Relaxed structures: Zr4Ti4CuAg3

Biaxial strain was applied to Zr4Ti4CuAg3 in the (010) plane. Positive strain is tensile. Indices refer to the conventional cell of the ordered crystal (Cm). On the tetragonal axes of the simpler crystal in which Cu and Ag aren't told apart, (010) is of the type {110}. The atoms and the rest of the lattice relaxed, so that the only stress is the imposed one.

Zr4Ti4CuAg3 (Cm), -1.5% biaxial strain in the (010) plane, relaxed in r2SCAN (VASP):
{"group": "Cm", "cell": {"a": 8.708, "b": 8.983, "c": 6.07, "beta": 110.98}, "sites": [["Ag", "2a", 0.1554, 0.5, 0.6249], ["Ag", "4b", 0.4078, 0.249, 0.6317], ["Cu", "2a", 0.1578, 0, 0.6281], ["Ti", "2a", 0.3285, 0, 0.3404], ["Ti", "2a", 0.3411, 0.5, 0.3386], ["Ti", "4b", 0.0845, 0.2446, 0.3385], ["Zr", "2a", 0.4974, 0, 0.999], ["Zr", "2a", 0.4997, 0.5, 0.9877], ["Zr", "4b", 0.2486, 0.2484, 0.994]]}

Zr4Ti4CuAg3 (Cm), -1.5% biaxial strain in the (010) plane, relaxed in PBEsol (Quantum ESPRESSO):
{"group": "Cm", "cell": {"a": 8.606, "b": 8.89, "c": 6.011, "beta": 110.92}, "sites": [["Ag", "2a", 0.1548, 0.5, 0.6241], ["Ag", "4b", 0.4078, 0.2485, 0.6321], ["Cu", "2a", 0.1589, 0, 0.6302], ["Ti", "2a", 0.3277, 0, 0.3399], ["Ti", "2a", 0.3418, 0.5, 0.339], ["Ti", "4b", 0.0844, 0.2442, 0.3384], ["Zr", "2a", 0.4977, 0, 0.9996], ["Zr", "2a", 0.4993, 0.5, 0.9861], ["Zr", "4b", 0.2486, 0.2486, 0.9938]]}

Zr4Ti4CuAg3 (Cm), +1.5% biaxial strain in the (010) plane, relaxed in r2SCAN (VASP):
{"group": "Cm", "cell": {"a": 8.973, "b": 8.68, "c": 6.255, "beta": 110.98}, "sites": [["Ag", "2a", 0.3442, 0.5, 0.3743], ["Ag", "4b", 0.0919, 0.249, 0.3673], ["Cu", "2a", 0.3431, 0, 0.3731], ["Ti", "2a", 0.161, 0.5, 0.6637], ["Ti", "2a", 0.1706, 0, 0.6624], ["Ti", "4b", 0.4155, 0.244, 0.6622], ["Zr", "2a", 0.0009, 0.5, 0.0098], ["Zr", "2a", 0.0011, 0, 0.9994], ["Zr", "4b", 0.2512, 0.2478, 0.0055]]}

Zr4Ti4CuAg3 (Cm), +1.5% biaxial strain in the (010) plane, relaxed in PBEsol (Quantum ESPRESSO):
{"group": "Cm", "cell": {"a": 8.868, "b": 8.576, "c": 6.194, "beta": 110.92}, "sites": [["Ag", "2a", 0.3446, 0.5, 0.3747], ["Ag", "4b", 0.0919, 0.2486, 0.3668], ["Cu", "2a", 0.3417, 0, 0.3707], ["Ti", "2a", 0.1605, 0.5, 0.6636], ["Ti", "2a", 0.1711, 0, 0.6628], ["Ti", "4b", 0.4156, 0.2434, 0.6623], ["Zr", "2a", 0.001, 0, 0.9991], ["Zr", "2a", 0.0013, 0.5, 0.0115], ["Zr", "4b", 0.2514, 0.2478, 0.006]]}

Zr4Ti4CuAg3 (Cm), +3% biaxial strain in the (010) plane, relaxed in r2SCAN (VASP):
{"group": "Cm", "cell": {"a": 9.106, "b": 8.524, "c": 6.348, "beta": 110.98}, "sites": [["Ag", "2a", 0.3441, 0.5, 0.3739], ["Ag", "4b", 0.0917, 0.2489, 0.3664], ["Cu", "2a", 0.3428, 0, 0.3724], ["Ti", "2a", 0.1621, 0.5, 0.6655], ["Ti", "2a", 0.1704, 0, 0.6644], ["Ti", "4b", 0.4157, 0.2434, 0.6631], ["Zr", "2a", 0.0003, 0, 0.9982], ["Zr", "2a", 0.0012, 0.5, 0.0088], ["Zr", "4b", 0.2512, 0.2475, 0.0053]]}

Zr4Ti4CuAg3 (Cm), +3% biaxial strain in the (010) plane, relaxed in PBEsol (Quantum ESPRESSO):
{"group": "Cm", "cell": {"a": 8.999, "b": 8.412, "c": 6.286, "beta": 110.92}, "sites": [["Ag", "2a", 0.3444, 0.5, 0.3743], ["Ag", "4b", 0.0917, 0.2485, 0.3658], ["Cu", "2a", 0.3414, 0, 0.3696], ["Ti", "2a", 0.1618, 0.5, 0.6653], ["Ti", "2a", 0.1708, 0, 0.6649], ["Ti", "4b", 0.4158, 0.2426, 0.6632], ["Zr", "2a", 0.0001, 0, 0.9979], ["Zr", "2a", 0.0017, 0.5, 0.0106], ["Zr", "4b", 0.2515, 0.2475, 0.0061]]}

Zr4Ti4CuAg3 (Cm), +3% biaxial strain in the (010) plane, other dimensions held, relaxed in r2SCAN (VASP):
{"group": "Cm", "cell": {"a": 9.106, "b": 8.833, "c": 6.348, "beta": 110.98}, "sites": [["Ag", "2a", 0.3441, 0.5, 0.3746], ["Ag", "4b", 0.0918, 0.2493, 0.3676], ["Cu", "2a", 0.3448, 0, 0.3768], ["Ti", "2a", 0.1613, 0.5, 0.6644], ["Ti", "2a", 0.1706, 0, 0.663], ["Ti", "4b", 0.4157, 0.2445, 0.663], ["Zr", "2a", 0.0003, 0.5, 0.0074], ["Zr", "2a", 0.0006, 0, 0.9982], ["Zr", "4b", 0.2507, 0.248, 0.0036]]}

Zr4Ti4CuAg3 (Cm), +3% biaxial strain in the (010) plane, other dimensions held, relaxed in PBEsol (Quantum ESPRESSO):
{"group": "Cm", "cell": {"a": 8.999, "b": 8.734, "c": 6.286, "beta": 110.92}, "sites": [["Ag", "2a", 0.3445, 0.5, 0.375], ["Ag", "4b", 0.0919, 0.2488, 0.3671], ["Cu", "2a", 0.343, 0, 0.3742], ["Ti", "2a", 0.1609, 0.5, 0.6642], ["Ti", "2a", 0.1711, 0, 0.6634], ["Ti", "4b", 0.4158, 0.2439, 0.663], ["Zr", "2a", 0.0007, 0, 0.998], ["Zr", "2a", 0.0008, 0.5, 0.0092], ["Zr", "4b", 0.251, 0.248, 0.0043]]}
